Relaxed crystal structures

CaY2CF4 (P-3m1), relaxed in r2SCAN:
{"group": "P-3m1", "cell": {"a": 3.607, "c": 10.166}, "sites": [["Ca", "1a", 0, 0, 0], ["Y", "2d", "1/3", "2/3", 0.3608], ["C", "1b", 0, 0, 0.5], ["F", "2c", 0, 0, 0.2372], ["F", "2d", "1/3", "2/3", 0.0908]]}

CaY2CF4 (R-3m), relaxed in r2SCAN:
{"group": "R-3m", "cell": {"a": 3.704, "c": 28.675}, "sites": [["Ca", "3a", 0, 0, 0], ["Y", "6c", 0, 0, 0.2137], ["C", "3b", 0, 0, 0.5], ["F", "6c", 0, 0, 0.0827], ["F", "6c", 0, 0, 0.3029]]}

CaLu2CF4 (R-3m), relaxed in r2SCAN:
{"group": "R-3m", "cell": {"a": 3.624, "c": 28.503}, "sites": [["Ca", "3a", 0, 0, 0], ["Lu", "6c", 0, 0, 0.212], ["C", "3b", 0, 0, 0.5], ["F", "6c", 0, 0, 0.0842], ["F", "6c", 0, 0, 0.3015]]}

BaCaF4 (R-3m), relaxed in r2SCAN:
{"group": "R-3m", "cell": {"a": 4.141, "c": 20.069}, "sites": [["Ca", "3a", 0, 0, 0], ["Ba", "3b", 0, 0, 0.5], ["F", "6c", 0, 0, 0.1151], ["F", "6c", 0, 0, 0.3666]]}

CaYOF3 (R3m), relaxed in r2SCAN:
{"group": "R3m", "cell": {"a": 3.793, "c": 19.019}, "sites": [["Ca", "3a", 0, 0, 0], ["Y", "3a", 0, 0, 0.4921], ["O", "3a", 0, 0, 0.1252], ["F", "3a", 0, 0, 0.3693], ["F", "3a", 0, 0, 0.6181], ["F", "3a", 0, 0, 0.8763]]}

CaY2CF4 (R-3m), relaxed in HSE06:
{"group": "R-3m", "cell": {"a": 3.698, "c": 28.9}, "sites": [["Ca", "3a", 0, 0, 0], ["Y", "6c", 0, 0, 0.2131], ["C", "3b", 0, 0, 0.5], ["F", "6c", 0, 0, 0.0833], ["F", "6c", 0, 0, 0.3029]]}

CaY2CF4 (R-3m), relaxed in r2SCAN:
{"group": "R-3m", "cell": {"a": 3.707, "c": 57.2}, "sites": [["Ca", "6c", 0, 0, 0.3048], ["Y", "6c", 0, 0, 0.0884], ["Y", "6c", 0, 0, 0.1978], ["C", "6c", 0, 0, 0.4453], ["F", "6c", 0, 0, 0.3471], ["F", "6c", 0, 0, 0.0438], ["F", "6c", 0, 0, 0.2634], ["F", "6c", 0, 0, 0.1544]]}

CaY2CF4 (R3m), relaxed in r2SCAN:
{"group": "R3m", "cell": {"a": 3.803, "c": 29.69}, "sites": [["Y", "3a", 0, 0, 0], ["Y", "3a", 0, 0, 0.7941], ["Ca", "3a", 0, 0, 0.2124], ["C", "3a", 0, 0, 0.4964], ["F", "3a", 0, 0, 0.0726], ["F", "3a", 0, 0, 0.9267], ["F", "3a", 0, 0, 0.3129], ["F", "3a", 0, 0, 0.6861]]}
